Relaxed point defects in Sm3NS3 (Pnma)

Each is one defect in a periodic cell, named by the atoms that it adds and removes. Nearby atoms may have rearranged, and its site needn't be the most stable one. Unless it was free, the lattice is the bulk crystal's, which may come from another functional.

One interstitial In atom (InN12S36Sm36, charge +3), relaxed in r2SCAN:
85
Lattice="0 -11.8281 0 -12.1643 0 0 0 0 -13.0389" pbc="T T T"
S -1.661 -6.9 -13
S -5.095 -6.899 -11.652
S -5.062 -10.818 -11.612
S -5.061 -2.981 -11.611
Sm -11.733 -10.663 -11.497
Sm -11.732 -3.139 -11.498
Sm -7.069 -8.856 -11.361
Sm -7.069 -4.941 -11.361
Sm -2.694 -8.821 -11.306
Sm -2.694 -4.979 -11.306
Sm -6.962 -0.986 -11.28
Sm -2.589 -0.985 -11.265
Sm -11.608 -6.901 -11.181
N -0.413 -0.988 -10.57
N -0.516 -8.86 -10.487
S -8.859 -6.898 -10.45
N -0.514 -4.942 -10.487
S -9.027 -10.989 -10.3
S -9.024 -2.813 -10.304
In -10.832 -0.987 -9.481
N -6.616 -8.894 -9.17
N -6.613 -4.907 -9.169
S -2.706 -10.835 -9.146
S -2.768 -6.902 -9.101
S -2.706 -2.969 -9.147
N -6.435 -0.985 -9.091
Sm -5.421 -10.763 -8.45
Sm -5.547 -6.9 -8.446
Sm -5.421 -3.034 -8.45
Sm -0.9 -8.866 -8.278
Sm -0.901 -4.937 -8.28
Sm -8.676 -8.858 -8.221
Sm -8.674 -4.938 -8.222
S -11.097 -6.901 -7.927
Sm -8.291 -0.985 -7.939
Sm -1.481 -0.989 -7.754
S -11.262 -11.003 -7.732
S -11.256 -2.803 -7.734
S -7.675 -6.899 -6.582
S -7.54 -10.752 -6.509
S -4.374 -8.873 -6.454
S -4.372 -4.928 -6.453
S -7.54 -3.045 -6.509
S -4.184 -0.986 -6.489
S -1.009 -8.885 -5.192
S -1.005 -4.914 -5.192
S -1.038 -0.984 -5.002
Sm -11.209 -6.901 -4.881
Sm -11.2 -10.835 -4.794
Sm -3.386 -6.902 -4.755
Sm -11.2 -2.959 -4.794
Sm -3.383 -10.812 -4.666
Sm -3.382 -2.99 -4.666
Sm -6.544 -8.863 -4.553
Sm -6.545 -4.937 -4.555
Sm -6.501 -0.986 -4.485
S -9.345 -8.877 -4.031
S -9.347 -4.924 -4.03
S -9.305 -0.985 -4.036
N -5.511 -6.899 -3.867
N -5.504 -10.837 -3.831
N -5.504 -2.961 -3.831
N -11.605 -6.9 -2.68
N -11.614 -10.838 -2.617
S -3.264 -8.854 -2.551
S -3.264 -4.947 -2.551
N -11.613 -2.961 -2.617
S -3.293 -0.986 -2.521
Sm -0.5 -8.845 -1.974
Sm -0.499 -4.955 -1.975
Sm -0.503 -0.987 -1.953
Sm -9.438 -6.902 -1.883
Sm -9.445 -10.854 -1.83
Sm -9.444 -2.945 -1.828
Sm -5.112 -6.9 -1.682
Sm -5.088 -10.834 -1.626
Sm -5.089 -2.965 -1.626
S -7.106 -8.877 -1.365
S -7.106 -4.924 -1.364
S -7.081 -0.985 -1.321
S -10.425 -8.84 -0.126
S -10.426 -4.962 -0.128
S -10.462 -0.985 -0.142
S -1.796 -10.819 -0.013
S -1.795 -2.981 -0.013

One interstitial In atom (InN12S36Sm36, charge +1), loosely relaxed in r2SCAN:
85
Lattice="0 -11.8281 0 -12.1643 0 0 0 0 -13.0389" pbc="T T T"
S -1.688 -10.818 -12.916
S -1.658 -6.795 -12.881
S -1.658 -3.013 -12.879
S -5.008 -10.818 -11.654
S -4.957 -6.982 -11.424
S -4.958 -2.829 -11.421
Sm -6.98 -8.863 -11.302
Sm -6.854 -4.907 -11.315
Sm -6.978 -0.947 -11.303
Sm -2.64 -8.853 -11.198
Sm -2.642 -0.953 -11.199
Sm -11.638 -10.818 -11.12
Sm -11.585 -6.865 -11.073
Sm -11.584 -2.943 -11.072
Sm -2.594 -4.904 -10.69
S -8.869 -10.819 -10.514
S -8.806 -6.846 -10.537
S -8.804 -2.963 -10.534
N -0.494 -8.824 -10.385
N -0.496 -0.986 -10.387
N -0.402 -4.905 -10.248
N -6.614 -8.877 -9.111
N -6.546 -4.905 -9.123
N -6.615 -0.932 -9.112
S -2.739 -10.819 -9.018
S -2.695 -6.865 -8.758
S -2.692 -2.947 -8.756
Sm -5.546 -10.818 -8.415
Sm -5.549 -6.91 -8.423
Sm -5.549 -2.897 -8.424
Sm -8.739 -8.852 -8.297
Sm -8.687 -4.905 -8.333
Sm -8.74 -0.954 -8.296
Sm -0.858 -8.868 -8.177
Sm -0.858 -0.942 -8.178
Sm -0.699 -4.908 -8.005
S -11.067 -10.818 -7.851
S -11.024 -6.926 -7.841
S -11.025 -2.887 -7.844
S -7.758 -10.817 -6.596
S -7.749 -6.877 -6.607
S -7.749 -2.932 -6.608
S -4.487 -8.897 -6.431
S -4.492 -4.905 -6.429
S -4.489 -0.913 -6.432
S -1.085 -8.836 -5.144
S -0.987 -4.901 -5.133
S -1.089 -0.97 -5.145
Sm -11.283 -10.82 -4.8
Sm -11.205 -6.894 -4.808
Sm -3.476 -6.92 -4.844
Sm -11.206 -2.908 -4.808
Sm -3.48 -2.889 -4.843
Sm -3.469 -10.821 -4.718
Sm -6.672 -4.907 -4.671
Sm -6.679 -8.886 -4.648
Sm -6.68 -0.925 -4.649
N -5.636 -6.892 -3.95
N -5.615 -10.819 -3.867
S -9.419 -8.873 -3.939
S -9.418 -4.903 -3.933
N -5.639 -2.918 -3.949
S -9.418 -0.936 -3.939
S -3.251 -4.906 -2.826
N -11.715 -10.82 -2.61
N -11.661 -6.908 -2.622
N -11.662 -2.902 -2.622
S -3.364 -8.814 -2.524
S -3.363 -0.997 -2.522
Sm -0.457 -4.906 -2
Sm -0.581 -8.855 -1.908
Sm -0.581 -0.959 -1.906
Sm -5.345 -6.936 -1.804
Sm -5.345 -2.873 -1.803
Sm -9.574 -10.82 -1.737
Sm -5.189 -10.819 -1.679
Sm -9.547 -6.883 -1.724
Sm -9.548 -2.925 -1.726
S -7.204 -8.872 -1.315
S -7.201 -4.905 -1.327
S -7.203 -0.94 -1.317
In -3.476 -4.904 -0.355
S -10.586 -8.844 -0.069
S -10.573 -4.905 -0.076
S -10.586 -0.968 -0.068

One interstitial In atom (InN12S36Sm36, charge -1), loosely relaxed in r2SCAN:
85
Lattice="0 -11.8281 0 -12.1643 0 0 0 0 -13.0389" pbc="T T T"
S -1.592 -10.863 -12.92
S -1.588 -6.923 -12.927
S -1.584 -2.973 -12.934
In -8.604 -10.875 -12.722
S -4.965 -6.906 -11.668
S -4.956 -3.005 -11.672
S -4.918 -10.862 -11.63
Sm -6.974 -4.958 -11.309
Sm -6.838 -8.863 -11.18
Sm -2.616 -8.885 -11.25
Sm -2.595 -4.943 -11.246
Sm -6.833 -1.062 -11.189
Sm -2.622 -1.012 -11.246
Sm -11.579 -6.912 -11.112
Sm -11.581 -2.982 -11.115
Sm -11.678 -10.861 -11.03
S -8.804 -6.955 -10.462
S -8.806 -2.954 -10.466
N -0.488 -8.865 -10.374
N -0.454 -4.945 -10.388
N -0.489 -1.03 -10.375
S -8.919 -10.866 -10.173
N -6.549 -4.952 -9.127
S -2.728 -10.863 -9.037
N -6.539 -8.898 -9.033
S -2.746 -6.899 -9.049
S -2.746 -3.001 -9.043
N -6.538 -1.015 -9.042
Sm -5.495 -6.897 -8.351
Sm -5.489 -10.871 -8.309
Sm -8.697 -4.947 -8.285
Sm -5.493 -3.011 -8.341
Sm -8.699 -8.87 -8.156
Sm -0.935 -8.87 -8.183
Sm -0.875 -4.954 -8.195
Sm -8.697 -1.044 -8.172
Sm -0.93 -1.037 -8.184
S -11.067 -6.92 -7.855
S -11.069 -2.982 -7.853
S -11.161 -10.861 -7.849
S -7.676 -6.877 -6.56
S -7.672 -3.025 -6.555
S -7.673 -10.87 -6.542
S -4.442 -8.89 -6.389
S -4.431 -4.956 -6.415
S -4.441 -1.014 -6.388
S -1.175 -8.839 -5.16
S -1.136 -4.949 -5.157
S -1.176 -1.059 -5.159
Sm -11.465 -10.86 -4.966
Sm -11.332 -6.898 -4.831
Sm -11.334 -2.995 -4.834
Sm -3.46 -10.867 -4.663
Sm -3.422 -6.914 -4.699
Sm -3.429 -2.992 -4.699
Sm -6.63 -8.866 -4.569
Sm -6.628 -4.953 -4.577
Sm -6.632 -1.042 -4.569
S -9.485 -8.87 -4.231
S -9.485 -1.027 -4.224
S -9.435 -4.946 -3.992
N -5.609 -10.866 -3.869
N -5.555 -6.894 -3.881
N -5.557 -3.013 -3.878
N -11.813 -10.857 -2.737
N -11.691 -6.938 -2.622
N -11.697 -2.957 -2.624
S -3.365 -8.919 -2.458
S -3.3 -4.953 -2.48
S -3.364 -0.989 -2.462
Sm -9.612 -10.854 -2.336
Sm -0.591 -8.896 -1.898
Sm -0.534 -4.948 -1.87
Sm -0.59 -0.996 -1.9
Sm -9.545 -6.927 -1.841
Sm -9.549 -2.978 -1.849
Sm -5.314 -10.868 -1.686
Sm -5.195 -6.901 -1.694
Sm -5.196 -2.999 -1.692
S -7.204 -8.794 -1.585
S -7.204 -1.115 -1.589
S -7.165 -4.953 -1.347
S -10.489 -8.953 -0.102
S -10.488 -4.945 -0.08
S -10.495 -0.945 -0.105

One interstitial In atom (InN12S36Sm36, atomic moments summing to 0.5 μB), loosely relaxed in r2SCAN:
85
Lattice="0 -11.8281 0 -12.1643 0 0 0 0 -13.0389" pbc="T T T"
S -1.57 -10.846 -12.945
S -1.569 -6.896 -12.947
S -1.578 -2.957 -12.933
In -8.635 -2.959 -12.7
S -4.953 -10.823 -11.69
S -4.952 -6.922 -11.689
S -4.921 -2.956 -11.666
Sm -6.966 -8.878 -11.331
Sm -2.583 -8.871 -11.273
Sm -2.606 -4.939 -11.275
Sm -2.604 -0.975 -11.276
Sm -6.822 -4.977 -11.211
Sm -6.819 -0.942 -11.206
Sm -11.571 -10.838 -11.118
Sm -11.57 -6.902 -11.121
Sm -11.677 -2.957 -11.027
S -8.793 -10.876 -10.486
S -8.791 -6.871 -10.484
N -0.441 -8.869 -10.407
N -0.484 -4.956 -10.388
N -0.484 -0.959 -10.388
S -8.905 -2.952 -10.181
S -2.739 -10.816 -9.066
N -6.539 -8.868 -9.145
S -2.737 -6.926 -9.066
N -6.519 -4.936 -9.063
S -2.726 -2.958 -9.065
N -6.521 -0.978 -9.059
Sm -5.484 -10.807 -8.365
Sm -5.478 -6.932 -8.36
Sm -8.684 -8.872 -8.299
Sm -5.481 -2.956 -8.332
Sm -0.867 -8.873 -8.215
Sm -8.678 -4.963 -8.178
Sm -0.932 -4.956 -8.199
Sm -0.938 -0.962 -8.2
Sm -8.679 -0.947 -8.168
S -11.065 -10.846 -7.874
S -11.06 -6.899 -7.873
S -11.16 -2.954 -7.87
S -7.659 -10.791 -6.575
S -7.659 -6.949 -6.577
S -7.658 -2.957 -6.567
S -4.414 -8.874 -6.422
S -4.422 -4.933 -6.401
S -4.424 -0.977 -6.406
S -1.108 -8.872 -5.17
S -1.15 -4.973 -5.169
S -1.148 -0.935 -5.172
Sm -11.443 -2.952 -4.988
Sm -11.305 -10.821 -4.843
Sm -11.309 -6.917 -4.844
Sm -3.411 -10.836 -4.713
Sm -3.413 -6.912 -4.712
Sm -3.462 -2.952 -4.681
Sm -6.612 -8.871 -4.59
Sm -6.615 -4.963 -4.583
Sm -6.612 -0.952 -4.581
S -9.463 -4.94 -4.251
S -9.462 -0.971 -4.254
S -9.416 -8.867 -4
N -5.541 -10.812 -3.896
N -5.541 -6.93 -3.896
N -5.604 -2.957 -3.885
N -11.786 -2.954 -2.756
N -11.672 -10.861 -2.635
N -11.674 -6.879 -2.635
S -3.288 -8.874 -2.492
S -3.351 -4.898 -2.476
S -3.349 -1.015 -2.471
Sm -9.587 -2.952 -2.351
Sm -0.519 -8.871 -1.89
Sm -0.572 -4.92 -1.927
Sm -0.573 -0.991 -1.927
Sm -9.526 -10.848 -1.841
Sm -9.527 -6.897 -1.843
Sm -5.183 -10.829 -1.707
Sm -5.182 -6.913 -1.706
Sm -5.306 -2.954 -1.695
S -7.193 -5.03 -1.6
S -7.198 -0.885 -1.596
S -7.15 -8.872 -1.36
S -10.473 -8.869 -0.096
S -10.49 -4.854 -0.126
S -10.488 -1.057 -0.123

One interstitial In atom (InN12S36Sm36, charge +2, atomic moments summing to 0.7 μB), loosely relaxed in r2SCAN:
85
Lattice="0 -11.8281 0 -12.1643 0 0 0 0 -13.0389" pbc="T T T"
S -1.55 -10.845 -12.956
S -1.552 -6.897 -12.955
S -1.602 -2.957 -12.942
In -8.748 -2.957 -12.692
S -4.937 -10.801 -11.692
S -4.936 -6.939 -11.692
S -4.967 -2.955 -11.669
Sm -6.972 -8.871 -11.326
Sm -2.578 -8.872 -11.278
Sm -2.602 -4.955 -11.289
Sm -2.602 -0.959 -11.289
Sm -6.783 -5.017 -11.204
Sm -6.784 -0.895 -11.204
Sm -11.576 -10.83 -11.102
Sm -11.575 -6.913 -11.103
Sm -11.705 -2.958 -11.025
S -8.796 -10.879 -10.504
S -8.795 -6.86 -10.503
N -0.437 -8.871 -10.399
N -0.488 -4.962 -10.401
N -0.489 -0.955 -10.401
S -8.858 -2.955 -10.276
S -2.739 -10.815 -9.064
N -6.541 -8.869 -9.141
S -2.738 -6.93 -9.065
N -6.508 -4.948 -9.062
S -2.721 -2.959 -9.082
N -6.507 -0.964 -9.062
Sm -5.478 -10.795 -8.344
Sm -8.689 -8.869 -8.292
Sm -5.477 -6.942 -8.344
Sm -5.473 -2.955 -8.337
Sm -0.875 -8.874 -8.211
Sm -8.668 -4.991 -8.18
Sm -0.935 -4.968 -8.218
Sm -8.668 -0.917 -8.181
Sm -0.937 -0.95 -8.218
S -11.063 -10.847 -7.87
S -11.063 -6.9 -7.869
S -11.119 -2.958 -7.936
S -7.675 -10.787 -6.576
S -7.674 -6.951 -6.576
S -7.676 -2.955 -6.612
S -4.417 -8.871 -6.392
S -4.41 -4.935 -6.398
S -4.41 -0.98 -6.399
S -1.133 -4.976 -5.178
S -1.134 -0.933 -5.178
S -1.102 -8.869 -5.142
Sm -11.469 -2.953 -5.047
Sm -11.306 -10.81 -4.841
Sm -11.306 -6.927 -4.841
Sm -3.441 -10.832 -4.7
Sm -3.44 -6.911 -4.7
Sm -3.463 -2.957 -4.701
Sm -6.624 -8.872 -4.569
Sm -6.607 -4.945 -4.611
Sm -6.606 -0.969 -4.612
S -9.457 -4.929 -4.263
S -9.455 -0.982 -4.26
S -9.422 -8.869 -3.984
N -5.583 -10.84 -3.867
N -5.582 -6.901 -3.867
N -5.607 -2.956 -3.878
N -11.758 -2.956 -2.799
N -11.657 -10.877 -2.623
N -11.656 -6.862 -2.622
S -3.308 -8.872 -2.478
S -3.344 -4.919 -2.491
S -3.344 -0.997 -2.491
Sm -9.593 -2.957 -2.387
Sm -0.58 -4.912 -1.95
Sm -0.58 -1.001 -1.951
Sm -0.517 -8.87 -1.898
Sm -9.518 -10.832 -1.818
Sm -9.518 -6.912 -1.817
Sm -5.183 -10.83 -1.682
Sm -5.183 -6.914 -1.682
Sm -5.227 -2.957 -1.693
S -7.155 -8.871 -1.359
S -7.212 -4.958 -1.436
S -7.212 -0.957 -1.432
S -10.47 -8.872 -0.098
S -10.483 -4.81 -0.147
S -10.485 -1.105 -0.147

One interstitial In atom (InN12S36Sm36, charge +3), loosely relaxed in HSE06:
85
Lattice="0 -11.8281 0 -12.1643 0 0 0 0 -13.0389" pbc="T T T"
S -1.775 -10.818 -13.029
S -1.633 -6.9 -12.981
S -1.774 -2.984 -13.029
S -5.051 -10.816 -11.609
S -5.071 -6.898 -11.644
S -5.051 -2.98 -11.608
Sm -11.722 -10.662 -11.498
Sm -11.721 -3.14 -11.498
Sm -7.003 -8.846 -11.338
Sm -2.648 -8.817 -11.305
Sm -2.649 -4.984 -11.305
Sm -7.002 -4.95 -11.338
Sm -6.918 -0.985 -11.25
Sm -2.54 -0.987 -11.253
Sm -11.604 -6.902 -11.173
N -0.395 -0.988 -10.588
N -0.498 -8.864 -10.493
S -8.83 -6.898 -10.471
N -0.496 -4.939 -10.494
S -9.013 -11.005 -10.281
S -9.009 -2.796 -10.285
In -10.837 -0.987 -9.467
N -6.584 -8.886 -9.166
N -6.582 -4.912 -9.165
S -2.69 -10.83 -9.139
S -2.744 -6.902 -9.101
S -2.689 -2.976 -9.139
N -6.396 -0.983 -9.087
Sm -5.402 -10.758 -8.454
Sm -5.403 -3.037 -8.455
Sm -5.521 -6.899 -8.443
Sm -0.861 -8.862 -8.303
Sm -0.86 -4.943 -8.305
Sm -8.62 -8.847 -8.239
Sm -8.618 -4.95 -8.239
Sm -8.238 -0.984 -7.962
S -11.08 -6.903 -7.939
S -11.28 -11.004 -7.724
S -11.275 -2.803 -7.726
Sm -1.473 -0.989 -7.744
S -7.648 -6.899 -6.604
S -7.521 -10.749 -6.534
S -7.52 -3.049 -6.533
S -4.18 -0.987 -6.466
S -4.396 -8.871 -6.426
S -4.395 -4.929 -6.427
S -1.025 -8.882 -5.182
S -1.024 -4.915 -5.184
S -1.059 -0.986 -4.991
Sm -11.26 -6.897 -4.859
Sm -11.237 -10.829 -4.782
Sm -11.237 -2.969 -4.782
Sm -3.428 -6.899 -4.738
Sm -3.419 -10.806 -4.647
Sm -3.419 -2.996 -4.646
Sm -6.555 -8.866 -4.549
Sm -6.555 -4.936 -4.549
Sm -6.519 -0.987 -4.484
S -9.367 -8.869 -4.036
S -9.365 -4.93 -4.035
S -9.329 -0.986 -4.032
N -5.532 -6.9 -3.874
N -5.525 -10.842 -3.838
N -5.525 -2.958 -3.838
N -11.629 -6.901 -2.678
N -11.634 -10.842 -2.624
N -11.633 -2.956 -2.623
S -3.289 -8.852 -2.538
S -3.287 -4.949 -2.538
S -3.317 -0.986 -2.508
Sm -0.511 -8.851 -1.986
Sm -0.509 -4.95 -1.989
Sm -0.512 -0.987 -1.954
Sm -9.486 -6.899 -1.896
Sm -9.489 -10.849 -1.846
Sm -9.489 -2.952 -1.843
Sm -5.137 -10.828 -1.656
Sm -5.158 -6.898 -1.711
Sm -5.138 -2.971 -1.656
S -7.12 -8.872 -1.367
S -7.12 -4.927 -1.365
S -7.09 -0.985 -1.335
S -10.463 -8.84 -0.151
S -10.465 -4.961 -0.152
S -10.48 -0.985 -0.175

One interstitial In atom (InN12S36Sm36, charge +2, atomic moments summing to 0.7 μB), relaxed in HSE06:
85
Lattice="0 -11.8281 0 -12.1643 0 0 0 0 -13.0389" pbc="T T T"
S -1.529 -10.844 -12.931
S -1.532 -6.899 -12.929
S -1.594 -2.956 -12.917
In -8.751 -2.956 -12.708
S -4.92 -10.797 -11.682
S -4.92 -6.94 -11.681
S -4.983 -2.954 -11.664
Sm -6.922 -8.869 -11.298
Sm -2.539 -8.873 -11.254
Sm -2.57 -4.96 -11.265
Sm -2.571 -0.954 -11.266
Sm -6.755 -5.024 -11.192
Sm -6.755 -0.887 -11.193
Sm -11.568 -10.827 -11.089
Sm -11.568 -6.918 -11.09
Sm -11.716 -2.958 -11.009
S -8.767 -10.871 -10.5
S -8.767 -6.865 -10.499
N -0.418 -8.873 -10.391
N -0.477 -4.966 -10.394
N -0.478 -0.952 -10.393
S -8.838 -2.954 -10.286
N -6.52 -8.87 -9.13
N -6.487 -4.955 -9.062
S -2.699 -2.959 -9.072
N -6.487 -0.957 -9.063
S -2.714 -10.81 -9.047
S -2.713 -6.935 -9.048
Sm -5.462 -10.793 -8.346
Sm -8.646 -8.868 -8.297
Sm -5.461 -6.945 -8.345
Sm -5.471 -2.955 -8.345
Sm -0.833 -8.874 -8.221
Sm -8.623 -4.999 -8.196
Sm -0.9 -4.972 -8.23
Sm -8.622 -0.907 -8.197
Sm -0.901 -0.947 -8.229
S -11.05 -10.849 -7.875
S -11.049 -6.899 -7.874
S -11.122 -2.959 -7.929
S -7.652 -10.79 -6.588
S -7.653 -6.946 -6.589
S -7.67 -2.953 -6.631
S -4.438 -8.872 -6.371
S -4.437 -4.933 -6.374
S -4.437 -0.984 -6.375
S -1.151 -4.981 -5.173
S -1.151 -0.929 -5.174
S -1.108 -8.869 -5.126
Sm -11.515 -2.954 -5.048
Sm -11.335 -10.815 -4.826
Sm -11.335 -6.922 -4.825
Sm -3.476 -10.836 -4.689
Sm -3.476 -6.909 -4.689
Sm -3.505 -2.958 -4.685
Sm -6.626 -8.871 -4.568
Sm -6.616 -4.945 -4.61
Sm -6.616 -0.969 -4.61
S -9.473 -4.924 -4.27
S -9.472 -0.987 -4.266
S -9.441 -8.87 -3.994
N -5.596 -10.841 -3.871
N -5.596 -6.899 -3.871
N -5.627 -2.956 -3.88
N -11.783 -2.956 -2.817
N -11.671 -10.879 -2.63
N -11.671 -6.859 -2.628
S -3.333 -8.872 -2.481
S -3.364 -4.915 -2.488
S -3.364 -1.001 -2.487
Sm -9.635 -2.958 -2.407
Sm -0.589 -4.911 -1.962
Sm -0.588 -1.001 -1.964
Sm -0.527 -8.87 -1.907
Sm -9.554 -10.829 -1.84
Sm -9.554 -6.915 -1.839
Sm -5.218 -10.829 -1.704
Sm -5.219 -6.914 -1.704
Sm -5.264 -2.957 -1.715
S -7.221 -4.954 -1.454
S -7.221 -0.96 -1.45
S -7.164 -8.872 -1.377
S -10.491 -4.807 -0.171
S -10.492 -1.107 -0.171
S -10.493 -8.872 -0.132

One interstitial In atom (InN12S36Sm36, charge +1), relaxed in HSE06:
85
Lattice="0 -11.8281 0 -12.1643 0 0 0 0 -13.0389" pbc="T T T"
S -1.668 -10.818 -12.891
S -1.644 -6.792 -12.863
S -1.645 -3.015 -12.862
S -5 -10.817 -11.64
S -4.946 -6.985 -11.394
S -4.948 -2.824 -11.393
Sm -6.946 -8.862 -11.276
Sm -6.812 -4.906 -11.291
Sm -6.944 -0.947 -11.278
Sm -2.605 -8.85 -11.187
Sm -2.605 -0.956 -11.189
Sm -11.635 -10.818 -11.111
Sm -11.579 -6.863 -11.068
Sm -11.579 -2.946 -11.067
Sm -2.556 -4.904 -10.681
S -8.853 -10.819 -10.512
S -8.786 -6.846 -10.538
S -8.786 -2.962 -10.537
N -0.481 -8.821 -10.385
N -0.483 -0.989 -10.386
N -0.385 -4.905 -10.247
N -6.597 -8.877 -9.103
N -6.525 -4.904 -9.119
N -6.597 -0.931 -9.105
S -2.723 -10.82 -9.016
S -2.676 -6.863 -8.757
S -2.675 -2.95 -8.755
Sm -5.545 -10.817 -8.413
Sm -5.539 -6.909 -8.422
Sm -5.539 -2.897 -8.423
Sm -8.7 -8.853 -8.303
Sm -8.644 -4.904 -8.346
Sm -8.699 -0.952 -8.304
Sm -0.826 -8.866 -8.197
Sm -0.827 -0.947 -8.197
Sm -0.657 -4.907 -8.023
S -11.063 -10.82 -7.861
S -11.012 -6.931 -7.851
S -11.012 -2.881 -7.853
S -7.739 -10.817 -6.611
S -7.726 -6.876 -6.629
S -7.726 -2.931 -6.63
S -4.505 -8.9 -6.414
S -4.498 -4.907 -6.404
S -4.507 -0.912 -6.415
S -1.097 -8.839 -5.132
S -0.987 -4.903 -5.136
S -1.099 -0.969 -5.133
Sm -11.326 -10.82 -4.779
Sm -11.244 -6.902 -4.79
Sm -3.52 -6.93 -4.827
Sm -11.246 -2.903 -4.79
Sm -3.522 -2.883 -4.829
Sm -3.509 -10.822 -4.706
Sm -6.678 -4.906 -4.673
Sm -6.688 -8.886 -4.648
Sm -6.688 -0.925 -4.649
S -9.439 -8.879 -3.954
S -9.438 -0.931 -3.954
N -5.634 -10.818 -3.875
N -5.657 -6.892 -3.948
S -9.443 -4.903 -3.944
N -5.657 -2.916 -3.948
S -3.262 -4.906 -2.83
N -11.735 -10.818 -2.609
N -11.674 -6.908 -2.624
N -11.675 -2.899 -2.624
S -3.386 -8.819 -2.518
S -3.385 -0.995 -2.517
Sm -0.453 -4.905 -2.01
Sm -0.587 -8.853 -1.914
Sm -0.587 -0.958 -1.912
Sm -9.616 -10.82 -1.754
Sm -5.376 -6.937 -1.819
Sm -5.375 -2.872 -1.82
Sm -5.233 -10.819 -1.705
Sm -9.582 -6.891 -1.744
Sm -9.583 -2.918 -1.744
S -7.213 -8.872 -1.33
S -7.202 -4.906 -1.346
S -7.212 -0.941 -1.333
In -3.476 -4.904 -0.356
S -10.608 -8.845 -0.088
S -10.579 -4.905 -0.102
S -10.607 -0.966 -0.087

One interstitial In atom (InN12S36Sm36, atomic moments summing to 0.5 μB), relaxed in HSE06:
85
Lattice="0 -11.8281 0 -12.1643 0 0 0 0 -13.0389" pbc="T T T"
S -1.556 -10.845 -12.919
S -1.556 -6.896 -12.921
S -1.574 -2.956 -12.903
In -8.624 -2.961 -12.71
S -4.946 -10.823 -11.674
S -4.943 -6.92 -11.676
S -4.919 -2.955 -11.642
Sm -6.922 -8.875 -11.305
Sm -2.574 -4.943 -11.253
Sm -2.573 -0.971 -11.255
Sm -2.539 -8.87 -11.248
Sm -6.789 -4.975 -11.191
Sm -6.79 -0.943 -11.189
Sm -11.563 -10.84 -11.114
Sm -11.562 -6.904 -11.116
Sm -11.679 -2.957 -11.018
S -8.765 -10.869 -10.489
S -8.763 -6.873 -10.487
N -0.419 -8.87 -10.403
N -0.471 -4.958 -10.388
N -0.473 -0.958 -10.388
S -8.896 -2.954 -10.176
N -6.521 -8.87 -9.137
N -6.5 -4.935 -9.058
N -6.501 -0.982 -9.057
S -2.715 -10.813 -9.048
S -2.713 -6.93 -9.047
S -2.701 -2.958 -9.048
Sm -5.473 -10.808 -8.365
Sm -5.469 -6.932 -8.361
Sm -8.643 -8.871 -8.304
Sm -5.476 -2.958 -8.32
Sm -0.822 -8.874 -8.233
Sm -8.638 -4.968 -8.194
Sm -0.891 -4.959 -8.219
Sm -0.895 -0.96 -8.219
Sm -8.638 -0.942 -8.186
S -11.052 -10.847 -7.881
S -11.049 -6.899 -7.88
S -11.163 -2.956 -7.862
S -7.651 -10.793 -6.596
S -7.651 -6.944 -6.596
S -7.666 -2.956 -6.586
S -4.425 -8.874 -6.409
S -4.441 -4.931 -6.38
S -4.441 -0.986 -6.382
S -1.114 -8.87 -5.165
S -1.167 -4.982 -5.17
S -1.167 -0.926 -5.171
Sm -11.49 -2.951 -4.977
Sm -11.34 -10.827 -4.82
Sm -11.343 -6.909 -4.821
Sm -3.451 -10.836 -4.712
Sm -3.453 -6.911 -4.71
Sm -3.498 -2.957 -4.663
Sm -6.615 -8.871 -4.602
Sm -6.624 -4.964 -4.586
Sm -6.619 -0.952 -4.586
S -9.49 -4.937 -4.245
S -9.488 -0.972 -4.248
S -9.439 -8.867 -4.01
N -5.558 -10.809 -3.906
N -5.558 -6.931 -3.905
N -5.623 -2.957 -3.889
N -11.81 -2.952 -2.762
N -11.687 -10.864 -2.633
N -11.688 -6.871 -2.632
S -3.301 -8.874 -2.501
S -3.37 -4.903 -2.476
S -3.369 -1.013 -2.473
Sm -9.628 -2.951 -2.358
Sm -9.56 -10.848 -1.858
Sm -0.523 -8.869 -1.899
Sm -9.56 -6.894 -1.861
Sm -0.582 -4.913 -1.932
Sm -0.582 -0.995 -1.931
Sm -5.21 -10.826 -1.735
Sm -5.211 -6.917 -1.735
Sm -5.341 -2.955 -1.719
S -7.199 -5.035 -1.631
S -7.203 -0.881 -1.63
S -7.151 -8.873 -1.377
S -10.492 -8.868 -0.126
S -10.493 -4.851 -0.14
S -10.491 -1.06 -0.139
